Relaxed structures: Fm-3m Cu(111) on R-3m YOF(0001)

9 cells of Cu(111) on 4 of YOF(0001), with [01-1] along [1-210]; the film is strained by +0.0% and +0.0% in the plane and +0.1% along its normal. The learned potential PET-MAD placed the film on the substrate, for up to three pairs of terminations. DFT then relaxed up to 6 Å on each side of the interface, with the rest of the substrate held and the rest of the film rigid, and the same atoms of each slab alone.

The interface (Cu54F24O24Y24), relaxed in r2SCAN+rVV10:
126
Lattice="7.5721 0 0 -3.786 6.5576 0 0 0 43.2" pbc="T T F"
F 1.896 1.097 6.64
F 5.682 1.097 6.64
F 0.003 4.375 6.64
F 3.789 4.375 6.64
Y 0 2.186 7.702
Y 3.786 2.186 7.702
Y -1.893 5.464 7.702
Y 1.893 5.464 7.702
O 0.001 0 8.273
O 3.788 0 8.273
O -1.891 3.279 8.273
O 1.895 3.279 8.273
O 0 2.186 9.958
O 3.787 2.186 9.958
O -1.893 5.465 9.958
O 1.894 5.465 9.958
Y -0.001 0.001 10.521
Y 3.785 0.001 10.521
Y -1.894 3.279 10.521
Y 1.892 3.279 10.521
F 1.893 1.093 11.58
F 5.679 1.093 11.58
F 0 4.372 11.58
F 3.786 4.372 11.58
F 0 0 12.937
F 3.786 0 12.937
F -1.893 3.279 12.937
F 1.893 3.279 12.937
Y 1.893 1.093 13.983
Y 5.679 1.093 13.983
Y 0 4.372 13.983
Y 3.786 4.372 13.983
O 0 2.186 14.539
O 3.786 2.186 14.539
O -1.893 5.465 14.539
O 1.893 5.465 14.539
O 1.893 1.093 16.256
O 5.679 1.093 16.256
O 0 4.372 16.256
O 3.786 4.372 16.256
Y 0 2.186 16.811
Y 3.786 2.186 16.811
Y -1.893 5.465 16.811
Y 1.893 5.465 16.811
F 0 0 17.858
F 3.786 0 17.858
F -1.893 3.279 17.858
F 1.893 3.279 17.858
F 0.002 2.187 19.22
F 3.784 2.187 19.22
F -1.893 5.465 19.216
F 1.893 5.462 19.22
Y 3.788 0.001 20.265
Y 7.571 0.001 20.264
Y -1.893 3.277 20.265
Y 1.893 3.279 20.264
O 1.893 1.087 20.825
O 5.679 1.093 20.822
O -0.005 4.375 20.826
O 3.791 4.375 20.825
O 3.798 0.007 22.519
O 7.56 0.007 22.517
O 1.893 3.279 22.497
O 5.68 3.265 22.519
Y 1.892 1.093 23.075
Y 5.679 1.093 23.083
Y 0 4.372 23.076
Y 3.786 4.372 23.074
F 0.035 2.203 24.105
F 3.753 2.206 24.106
F 1.896 5.427 24.105
F -1.895 5.466 24.069
Cu 0.669 2.525 26.421
Cu 3.21 2.525 26.414
Cu 1.939 4.726 26.42
Cu 1.94 0.342 26.532
Cu 4.466 0.346 26.526
Cu 6.985 0.346 26.522
Cu 5.725 2.527 26.526
Cu -0.586 4.716 26.541
Cu 4.466 4.717 26.532
Cu 0.675 1.083 28.52
Cu 3.202 1.085 28.519
Cu 5.726 1.074 28.537
Cu -0.576 3.252 28.523
Cu 1.939 3.26 28.451
Cu 4.455 3.254 28.519
Cu 0.687 5.443 28.523
Cu 3.192 5.443 28.519
Cu -1.847 5.446 28.552
Cu -0.586 1.806 30.569
Cu 1.937 1.814 30.554
Cu 4.459 1.807 30.567
Cu -1.85 3.987 30.567
Cu 0.68 3.989 30.555
Cu 3.192 3.988 30.554
Cu -3.115 6.179 30.567
Cu -0.585 6.181 30.567
Cu 1.937 6.176 30.568
Cu 1.942 0.346 32.612
Cu 4.466 0.346 32.612
Cu 6.99 0.346 32.612
Cu 0.68 2.532 32.612
Cu 3.204 2.532 32.612
Cu 5.728 2.532 32.612
Cu -0.582 4.718 32.612
Cu 1.942 4.718 32.612
Cu 4.466 4.718 32.612
Cu 0.684 1.066 34.644
Cu 3.208 1.066 34.644
Cu 5.732 1.066 34.644
Cu -0.578 3.252 34.644
Cu 1.946 3.252 34.644
Cu 4.47 3.252 34.644
Cu -1.84 5.438 34.644
Cu 0.684 5.438 34.644
Cu 3.208 5.438 34.644
Cu -0.578 1.796 36.672
Cu 1.946 1.796 36.672
Cu 4.47 1.796 36.672
Cu -1.84 3.982 36.672
Cu 0.684 3.982 36.672
Cu 3.208 3.982 36.672
Cu -3.102 6.168 36.672
Cu -0.578 6.168 36.672
Cu 1.946 6.168 36.672

The strained slab of Fm-3m Cu(111) alone (Cu54), relaxed in r2SCAN+rVV10:
54
Lattice="7.5721 0 0 -3.786 6.5576 0 0 0 24" pbc="T T F"
Cu 1.94 0.349 6.893
Cu 4.464 0.349 6.893
Cu 6.988 0.349 6.893
Cu 0.678 2.534 6.893
Cu 3.202 2.534 6.893
Cu 5.726 2.535 6.893
Cu -0.584 4.72 6.893
Cu 1.94 4.721 6.893
Cu 4.464 4.721 6.893
Cu 0.677 1.079 8.922
Cu 3.201 1.079 8.922
Cu 5.725 1.079 8.922
Cu -0.585 3.265 8.922
Cu 1.939 3.265 8.922
Cu 4.463 3.265 8.922
Cu -1.847 5.45 8.922
Cu 0.677 5.451 8.922
Cu 3.201 5.45 8.922
Cu -0.588 1.81 10.969
Cu 1.936 1.81 10.969
Cu 4.46 1.81 10.969
Cu -1.85 3.996 10.969
Cu 0.674 3.996 10.969
Cu 3.198 3.996 10.969
Cu -3.112 6.181 10.969
Cu -0.588 6.182 10.969
Cu 1.936 6.181 10.969
Cu 1.941 0.351 13.016
Cu 4.465 0.351 13.016
Cu 6.989 0.351 13.016
Cu 0.679 2.537 13.016
Cu 3.203 2.537 13.016
Cu 5.727 2.537 13.016
Cu -0.583 4.723 13.016
Cu 1.941 4.723 13.016
Cu 4.465 4.723 13.016
Cu 0.683 1.072 15.049
Cu 3.207 1.072 15.049
Cu 5.731 1.072 15.049
Cu -0.579 3.258 15.049
Cu 1.945 3.258 15.049
Cu 4.469 3.258 15.049
Cu -1.841 5.443 15.049
Cu 0.683 5.443 15.049
Cu 3.207 5.443 15.049
Cu -0.579 1.801 17.076
Cu 1.945 1.801 17.076
Cu 4.469 1.801 17.076
Cu -1.841 3.987 17.076
Cu 0.683 3.987 17.076
Cu 3.207 3.987 17.076
Cu -3.103 6.173 17.076
Cu -0.579 6.173 17.076
Cu 1.945 6.173 17.076
